Relaxed structures: K(110) on LaScO3(100) (orthorhombic perovskite structure)

The metal film is strained to fit the substrate, and the learned potential PET-MAD placed it. DFT then relaxed the substrate's upper half and the film's two nearest planes, with the rest of the film rigid.

The strained film alone (28 K atoms), relaxed in r2SCAN+rVV10:
28
Lattice="0 5.6646 0 -24.2141 0 0 0 0 35.2228" pbc="T T F"
K -2.187 3.892 18.257
K -16.188 2.219 18.608
K -9.206 2.911 18.564
K -19.628 4.634 18.558
K -12.717 5.311 18.582
K -5.791 0.374 18.71
K -23.043 1.446 19.002
K -2.41 0.97 22.137
K -9.332 0.082 22.257
K -19.628 1.801 22.289
K -12.767 2.52 22.254
K -5.877 3.302 22.325
K -16.198 5.013 22.271
K -23.137 4.228 22.472
K -5.883 0.519 25.977
K -23.179 1.329 25.977
K -16.261 2.138 25.977
K -9.343 2.947 25.977
K -2.424 3.756 25.977
K -19.72 4.566 25.977
K -12.802 5.375 25.977
K -9.343 0.115 29.726
K -2.424 0.924 29.726
K -19.72 1.733 29.726
K -12.802 2.543 29.726
K -5.883 3.352 29.726
K -23.179 4.161 29.726
K -16.261 4.97 29.726

The substrate's slab alone (24 La, 72 O and 24 Sc atoms), relaxed in r2SCAN+rVV10:
120
Lattice="0 5.6646 0 -24.2141 0 0 0 0 35.2228" pbc="T T F"
O -24.095 0.891 5.5
O -20.298 0.891 5.501
O -16.024 0.891 5.5
O -12.227 0.891 5.501
O -7.952 0.891 5.5
O -4.155 0.891 5.501
O -22.197 3.338 6.114
O -14.126 3.338 6.114
O -6.054 3.338 6.114
La -18.161 0.109 6.211
La -10.09 0.109 6.211
La -2.018 0.109 6.211
Sc -24.113 2.668 6.434
Sc -20.281 2.668 6.433
Sc -16.042 2.668 6.434
Sc -12.209 2.668 6.433
Sc -7.97 2.668 6.434
Sc -4.138 2.668 6.433
O -18.161 2.457 6.499
O -10.089 2.457 6.499
O -2.018 2.457 6.499
La -22.197 5.635 6.536
La -14.126 5.635 6.536
La -6.055 5.635 6.536
O -19.796 4.466 7.526
O -16.525 4.466 7.526
O -11.725 4.466 7.526
O -8.454 4.466 7.526
O -3.653 4.466 7.526
O -0.382 4.466 7.526
O -23.802 1.718 8.153
O -20.59 1.719 8.154
O -15.73 1.718 8.153
O -12.518 1.719 8.154
O -7.659 1.718 8.153
O -4.447 1.719 8.154
La -18.162 2.933 8.971
La -10.09 2.933 8.971
La -2.019 2.933 8.971
O -22.197 5.099 9.076
O -14.125 5.099 9.076
O -6.054 5.099 9.076
Sc -24.192 5.636 9.234
Sc -20.202 5.636 9.233
Sc -16.12 5.636 9.234
Sc -12.13 5.636 9.233
Sc -8.049 5.636 9.234
Sc -4.059 5.636 9.233
O -18.161 0.529 9.326
O -10.089 0.529 9.326
O -2.018 0.529 9.326
La -22.197 2.774 9.602
La -14.125 2.774 9.602
La -6.054 2.774 9.602
O -19.761 3.99 10.446
O -16.56 3.99 10.446
O -11.69 3.99 10.446
O -8.489 3.99 10.446
O -3.618 3.99 10.446
O -0.418 3.99 10.446
O -23.797 1.158 10.974
O -20.596 1.158 10.974
O -15.725 1.158 10.974
O -12.525 1.158 10.974
O -7.654 1.158 10.974
O -4.453 1.158 10.974
La -18.161 5.606 11.819
La -10.09 5.606 11.819
La -2.019 5.606 11.819
O -22.197 3.361 12.096
O -14.126 3.361 12.096
O -6.054 3.361 12.096
Sc -20.156 2.803 12.186
Sc -16.166 2.803 12.186
Sc -12.085 2.803 12.186
Sc -8.095 2.803 12.186
Sc -4.013 2.803 12.186
Sc -0.024 2.803 12.186
O -18.161 2.267 12.344
O -10.09 2.267 12.344
O -2.019 2.267 12.344
La -22.196 0.102 12.449
La -14.125 0.102 12.449
La -6.053 0.102 12.449
O -16.556 4.549 13.267
O -8.485 4.549 13.267
O -0.414 4.549 13.267
O -19.768 4.551 13.266
O -11.697 4.551 13.266
O -3.626 4.551 13.266
O -23.833 1.632 13.892
O -20.561 1.633 13.892
O -15.762 1.632 13.892
O -12.49 1.633 13.892
O -7.69 1.632 13.892
O -4.419 1.633 13.892
La -18.16 2.802 14.883
La -10.089 2.802 14.883
La -2.018 2.802 14.883
O -22.197 5.29 14.921
O -14.126 5.29 14.921
O -6.054 5.29 14.921
Sc -20.077 5.5 14.987
Sc -16.245 5.5 14.986
Sc -12.006 5.5 14.987
Sc -8.174 5.5 14.986
Sc -3.935 5.5 14.987
Sc -0.102 5.5 14.986
La -22.196 2.941 15.206
La -14.125 2.941 15.206
La -6.054 2.941 15.206
O -18.161 0.505 15.306
O -10.09 0.505 15.306
O -2.018 0.505 15.306
O -20.059 3.723 15.918
O -16.262 3.723 15.918
O -11.988 3.723 15.918
O -8.191 3.723 15.918
O -3.917 3.723 15.918
O -0.119 3.723 15.918

The strained film alone (28 K atoms), relaxed in r2SCAN+rVV10:
28
Lattice="0 5.6646 0 -24.2141 0 0 0 0 35.2228" pbc="T T F"
K -23.762 0.565 18.273
K -16.844 1.375 18.273
K -9.926 2.184 18.273
K -3.007 2.993 18.273
K -20.303 3.802 18.273
K -13.385 4.612 18.273
K -6.466 5.421 18.273
K -3.012 0.161 21.929
K -20.308 0.971 21.929
K -13.39 1.78 21.929
K -6.471 2.589 21.929
K -23.767 3.398 21.929
K -16.849 4.208 21.929
K -9.931 5.017 21.929
K -23.764 0.565 25.701
K -16.846 1.374 25.701
K -9.928 2.183 25.701
K -3.009 2.993 25.701
K -20.305 3.802 25.701
K -13.387 4.611 25.701
K -6.468 5.42 25.701
K -3.009 0.16 29.45
K -20.305 0.97 29.45
K -13.387 1.779 29.45
K -6.469 2.588 29.45
K -23.764 3.397 29.45
K -16.846 4.207 29.45
K -9.928 5.016 29.45
